Relaxed crystal structures

Ba2CuO3 (Immm), relaxed in HSE06:
{"group": "Immm", "cell": {"a": 3.78, "b": 4.095, "c": 13.167}, "sites": [["Ba", "4i", 0, 0, 0.354], ["Cu", "2a", 0, 0, 0], ["O", "2d", 0.5, 0, 0.5], ["O", "4i", 0, 0, 0.1472]]}

BaTcO3 (Pm-3m), relaxed in HSE06:
{"group": "Pm-3m", "cell": {"a": 4.018}, "sites": [["Ba", "1b", 0.5, 0.5, 0.5], ["Tc", "1a", 0, 0, 0], ["O", "3d", 0.5, 0, 0]]}

BaFe2O4 (P6322), relaxed in HSE06:
{"group": "P6_322", "cell": {"a": 5.404, "c": 9.028}, "sites": [["Ba", "2b", 0, 0, 0.25], ["Fe", "4f", "1/3", "2/3", 0.0476], ["O", "2c", "1/3", "2/3", 0.25], ["O", "6g", 0.3318, 0, 0]]}

BaReO3 (Pm-3m), relaxed in HSE06:
{"group": "Pm-3m", "cell": {"a": 4.033}, "sites": [["Ba", "1b", 0.5, 0.5, 0.5], ["Re", "1a", 0, 0, 0], ["O", "3d", 0.5, 0, 0]]}

Ba2ReO4 (I4/mmm), relaxed in HSE06:
{"group": "I4/mmm", "cell": {"a": 4.02, "c": 13.406}, "sites": [["Ba", "4e", 0, 0, 0.3539], ["Re", "2a", 0, 0, 0], ["O", "4c", 0, 0.5, 0], ["O", "4e", 0, 0, 0.1533]]}

BaReO3 (P63/mmc), relaxed in HSE06:
{"group": "P6_3/mmc", "cell": {"a": 5.777, "c": 14.058}, "sites": [["Ba", "2b", 0, 0, 0.25], ["Ba", "4f", "1/3", "2/3", 0.0933], ["Re", "2a", 0, 0, 0], ["Re", "4f", "1/3", "2/3", 0.6594], ["O", "6h", 0.5089, 0.0178, 0.25], ["O", "12k", 0.1658, 0.3316, 0.5808]]}

BaReO3 (P63/mmc), relaxed in HSE06:
{"group": "P6_3/mmc", "cell": {"a": 5.752, "c": 18.754}, "sites": [["Ba", "2a", 0, 0, 0], ["Ba", "2d", "1/3", "2/3", 0.75], ["Ba", "4f", "1/3", "2/3", 0.1304], ["Re", "4f", "1/3", "2/3", 0.5605], ["Re", "4e", 0, 0, 0.1822], ["O", "6g", 0.5, 0, 0], ["O", "6h", 0.1581, 0.3162, 0.25], ["O", "12k", 0.8322, 0.6644, 0.1225]]}

Ba5Re3O11 (Immm), relaxed in HSE06:
{"group": "Immm", "cell": {"a": 4.008, "b": 5.906, "c": 23.821}, "sites": [["Ba", "2c", 0.5, 0.5, 0], ["Ba", "4j", 0.5, 0, 0.1173], ["Ba", "4i", 0, 0, 0.7306], ["Re", "2a", 0, 0, 0], ["Re", "4j", 0.5, 0, 0.6192], ["O", "2b", 0, 0.5, 0.5], ["O", "4i", 0, 0, 0.6181], ["O", "8l", 0, 0.2461, 0.0595], ["O", "8l", 0, 0.2674, 0.181]]}

Ba3Re2O7 (Cmcm), relaxed in HSE06:
{"group": "Cmcm", "cell": {"a": 4.014, "b": 29.532, "c": 5.856}, "sites": [["Ba", "4c", 0, 0.4522, 0.25], ["Ba", "4c", 0, 0.6427, 0.25], ["Ba", "4c", 0, 0.2659, 0.25], ["Re", "4c", 0, 0.048, 0.25], ["Re", "4c", 0, 0.8557, 0.25], ["O", "4a", 0, 0, 0], ["O", "4c", 0, 0.5484, 0.25], ["O", "4c", 0, 0.3566, 0.25], ["O", "8f", 0, 0.0959, 0.0039], ["O", "8f", 0, 0.1942, 0.9835]]}

BaReO3 (C2/m), relaxed in HSE06:
{"group": "C2/m", "cell": {"a": 13.157, "b": 6.032, "c": 4.412, "beta": 102.49}, "sites": [["Ba", "4i", 0.1581, 0, 0.2058], ["Re", "4i", 0.4381, 0, 0.2762], ["O", "4g", 0, 0.2994, 0], ["O", "8j", 0.1517, 0.2745, 0.6913]]}

BaReO3 (Pnnm), relaxed in HSE06:
{"group": "Pnnm", "cell": {"a": 12.873, "b": 4.407, "c": 6.032}, "sites": [["Ba", "4g", 0.1581, 0.097, 0], ["Re", "4g", 0.4382, 0.1838, 0], ["O", "4e", 0, 0, 0.2993], ["O", "8h", 0.1514, 0.5938, 0.2743]]}
